Relaxed structures from a DFT study of a vacancy of Zn in ZnO (P63mc)

They can include metastable forms and reference structures, such as a clean host or a free molecule. Learned potentials proposed many of the starting structures, and made any amorphous part.

A periodic cell (O150Zn149, charge -2), relaxed in HSEsol:
299
Lattice="16.0773 0 0 -8.0386 13.9233 0 0 0 15.5023" pbc="T T T"
Zn -1.611 4.64 0.001
Zn 1.608 4.64 -0.001
Zn 4.822 4.64 -0.001
Zn 8.041 4.64 0.001
Zn -0.001 7.427 -0.001
Zn 3.215 7.426 0.006
Zn 6.431 7.427 -0.001
Zn 1.606 10.21 -0.001
Zn 4.824 10.21 -0.001
Zn 3.215 12.998 0.001
O -0.015 1.874 1.956
O 3.215 1.871 1.957
O 6.444 1.874 1.956
O 9.65 1.859 1.961
O 12.857 1.859 1.961
O -1.611 4.64 1.968
O 1.606 4.647 1.968
O 4.824 4.647 1.968
O 8.041 4.639 1.968
O 11.253 4.636 1.961
O -3.208 7.405 1.956
O 0.004 7.422 1.968
O 3.215 7.426 1.973
O 6.426 7.422 1.968
O 9.638 7.405 1.956
O -4.824 10.143 1.968
O -1.596 10.203 1.957
O 1.613 10.208 1.968
O 4.817 10.208 1.968
O 8.025 10.203 1.957
O -6.49 13.029 1.968
O -3.158 13.029 1.968
O 0.021 12.999 1.956
O 3.215 12.999 1.968
O 6.409 12.999 1.956
Zn -4.824 12.067 2.356
Zn 1.602 0.937 2.559
Zn 4.827 0.937 2.559
Zn 8.037 0.928 2.57
Zn 11.253 0.93 2.582
Zn 14.47 0.928 2.57
Zn -0.002 3.716 2.582
Zn 3.215 3.715 2.578
Zn 6.431 3.716 2.582
Zn 9.647 3.712 2.582
Zn 12.859 3.712 2.582
Zn -1.606 6.495 2.582
Zn 1.608 6.498 2.59
Zn 4.822 6.498 2.59
Zn 8.035 6.495 2.582
Zn 11.253 6.499 2.57
Zn -3.211 9.274 2.559
Zn 0.001 9.281 2.578
Zn 3.215 9.282 2.59
Zn 6.428 9.281 2.578
Zn 9.64 9.274 2.559
Zn -1.598 12.067 2.559
Zn 1.61 12.066 2.582
Zn 4.819 12.066 2.582
Zn 8.028 12.067 2.559
O -4.824 12.067 4.42
O 1.603 0.944 4.53
O 4.826 0.944 4.53
O 8.043 0.931 4.538
O 11.253 0.93 4.55
O 14.464 0.931 4.538
O -0.002 3.718 4.548
O 3.215 3.724 4.543
O 6.432 3.718 4.548
O 9.647 3.712 4.55
O 12.86 3.712 4.55
O -1.605 6.494 4.548
O 8.035 6.494 4.548
O 11.253 6.492 4.538
O -3.204 9.271 4.53
O 0.009 9.277 4.543
O 6.421 9.277 4.543
O 9.634 9.271 4.53
O -1.593 12.062 4.53
O 1.612 12.066 4.548
O 4.818 12.066 4.548
O 8.023 12.062 4.53
O 1.608 6.498 4.555
O 4.821 6.498 4.555
O 3.215 9.281 4.555
Zn 3.215 1.856 5.145
Zn -4.824 10.234 5.081
Zn -1.608 10.211 5.145
Zn 8.038 10.211 5.145
Zn -6.411 12.983 5.081
Zn -3.237 12.983 5.081
Zn -0.001 1.853 5.158
Zn 6.431 1.853 5.158
Zn 9.644 1.856 5.17
Zn 12.863 1.856 5.17
Zn -1.609 4.641 5.172
Zn 1.606 4.639 5.171
Zn 4.823 4.639 5.171
Zn 8.039 4.641 5.172
Zn 11.253 4.643 5.17
Zn -3.219 7.427 5.158
Zn -0.003 7.426 5.171
Zn 3.215 7.426 5.175
Zn 6.433 7.426 5.171
Zn 9.649 7.427 5.158
Zn 1.605 10.212 5.171
Zn 4.824 10.212 5.171
Zn -0.003 12.997 5.158
Zn 3.215 12.996 5.172
Zn 6.433 12.997 5.158
O -0.006 1.857 7.118
O 3.215 1.862 7.104
O 6.435 1.857 7.118
O 9.646 1.856 7.134
O 12.861 1.856 7.134
O -1.608 4.641 7.135
O 1.607 4.641 7.134
O 4.823 4.641 7.134
O 8.038 4.641 7.135
O 11.253 4.641 7.134
O -3.218 7.421 7.118
O -0.001 7.426 7.134
O 3.215 7.426 7.139
O 6.431 7.426 7.134
O 9.647 7.421 7.118
O -4.824 10.212 7.054
O -1.604 10.208 7.104
O 1.607 10.211 7.134
O 4.822 10.211 7.134
O 8.034 10.208 7.104
O -6.43 12.994 7.054
O -3.218 12.994 7.054
O 0.002 12.999 7.118
O 3.215 12.995 7.135
O 6.427 12.999 7.118
Zn 1.612 0.911 7.72
Zn 4.818 0.911 7.72
Zn -3.229 9.295 7.72
Zn 9.659 9.295 7.72
Zn -4.824 12.067 7.696
Zn -1.626 12.072 7.72
Zn 8.056 12.072 7.72
Zn 8.032 0.925 7.757
Zn 11.253 0.928 7.758
Zn 14.475 0.925 7.757
Zn 0 3.705 7.756
Zn 3.215 3.702 7.753
Zn 6.429 3.705 7.756
Zn 9.646 3.713 7.758
Zn 12.861 3.713 7.758
Zn -1.615 6.503 7.756
Zn 1.604 6.496 7.757
Zn 4.825 6.496 7.757
Zn 8.045 6.503 7.756
Zn 11.253 6.505 7.757
Zn -0.01 9.288 7.753
Zn 3.215 9.286 7.757
Zn 6.44 9.288 7.753
Zn 1.599 12.07 7.756
Zn 4.83 12.07 7.756
O -4.824 12.067 9.636
O 1.614 0.932 9.666
O 4.816 0.932 9.666
O 8.033 0.926 9.716
O 11.253 0.931 9.72
O 14.473 0.926 9.716
O -0.002 3.709 9.715
O 3.215 3.716 9.712
O 6.431 3.709 9.715
O 9.648 3.712 9.72
O 12.859 3.712 9.72
O -1.613 6.499 9.715
O 1.606 6.497 9.719
O 4.824 6.497 9.719
O 8.042 6.499 9.715
O 11.253 6.503 9.716
O -3.209 9.286 9.666
O 0.002 9.281 9.712
O 3.215 9.284 9.719
O 6.428 9.281 9.712
O 9.639 9.286 9.666
O -1.609 12.059 9.666
O 1.604 12.07 9.715
O 4.826 12.07 9.715
O 8.038 12.059 9.666
Zn 0.025 1.834 10.343
Zn 3.215 1.836 10.323
Zn 6.404 1.834 10.343
Zn 9.637 1.851 10.342
Zn 12.87 1.851 10.342
Zn -1.606 4.642 10.338
Zn 1.606 4.634 10.337
Zn 4.823 4.634 10.337
Zn 8.036 4.642 10.338
Zn 11.253 4.652 10.342
Zn -0.007 7.429 10.337
Zn 3.215 7.426 10.336
Zn 6.437 7.429 10.337
Zn -3.222 7.459 10.343
Zn 9.652 7.459 10.343
Zn -1.626 10.221 10.323
Zn 1.601 10.215 10.337
Zn 4.828 10.215 10.337
Zn 8.055 10.221 10.323
Zn -0.033 12.984 10.343
Zn 3.215 12.993 10.338
Zn 6.462 12.984 10.343
Zn -4.824 10.249 10.361
Zn -6.398 12.976 10.361
Zn -3.25 12.976 10.361
O -4.824 9.999 12.217
O -6.615 13.101 12.217
O -3.033 13.101 12.217
O -0.012 1.894 12.297
O 3.215 1.884 12.284
O 6.442 1.894 12.297
O 9.644 1.856 12.304
O 12.863 1.856 12.304
O -1.608 4.642 12.3
O 8.037 4.642 12.3
O 11.253 4.643 12.304
O 1.61 4.653 12.301
O 4.82 4.653 12.301
O -3.19 7.397 12.297
O 0.01 7.422 12.301
O 3.215 7.426 12.301
O 6.419 7.422 12.301
O 9.62 7.397 12.297
O -1.584 10.197 12.284
O 1.616 10.203 12.301
O 4.814 10.203 12.301
O 8.014 10.197 12.284
O 0.037 12.987 12.297
O 3.215 12.994 12.3
O 6.392 12.987 12.297
Zn 1.625 0.902 12.899
Zn 4.804 0.902 12.899
Zn 8.014 0.914 12.899
Zn 11.253 0.926 12.913
Zn 14.493 0.914 12.899
Zn 0.002 3.72 12.919
Zn 3.215 3.712 12.917
Zn 6.427 3.72 12.919
Zn 9.644 3.714 12.913
Zn 12.863 3.714 12.913
Zn -1.601 6.496 12.919
Zn 1.61 6.499 12.923
Zn 4.819 6.5 12.923
Zn 8.03 6.496 12.919
Zn 11.253 6.526 12.899
Zn -3.23 9.311 12.899
Zn -0.002 9.283 12.917
Zn 3.215 9.279 12.923
Zn 6.431 9.283 12.917
Zn 9.659 9.311 12.899
Zn -1.64 12.065 12.899
Zn 1.612 12.061 12.919
Zn 4.817 12.061 12.919
Zn 8.07 12.065 12.899
O 8.043 0.931 14.876
O 11.253 0.929 14.883
O 14.464 0.931 14.876
O 1.598 0.956 14.877
O 4.831 0.956 14.877
O -0.002 3.725 14.888
O 3.215 3.723 14.886
O 6.432 3.725 14.888
O 9.646 3.713 14.883
O 12.861 3.713 14.883
O -1.599 6.49 14.888
O 1.61 6.5 14.89
O 4.819 6.5 14.89
O 8.028 6.49 14.888
O 11.253 6.492 14.876
O -3.197 9.261 14.877
O 0.008 9.278 14.886
O 3.215 9.278 14.89
O 6.422 9.278 14.886
O 9.626 9.261 14.877
O -1.581 12.061 14.877
O 1.618 12.062 14.888
O 4.811 12.062 14.888
O 8.01 12.061 14.877
O -4.824 12.067 15.302
Zn -4.824 10.201 15.439
Zn -6.44 13 15.439
Zn -3.208 13 15.439
Zn 3.215 1.848 15.486
Zn -0.003 1.859 15.487
Zn 6.433 1.859 15.487
Zn 9.644 1.856 15.493
Zn 12.863 1.856 15.493
Zn 11.253 4.643 15.493
Zn -3.215 7.422 15.487
Zn 9.645 7.422 15.487
Zn -1.616 10.215 15.486
Zn 8.045 10.215 15.486
Zn 0.003 12.996 15.487
Zn 6.427 12.996 15.487
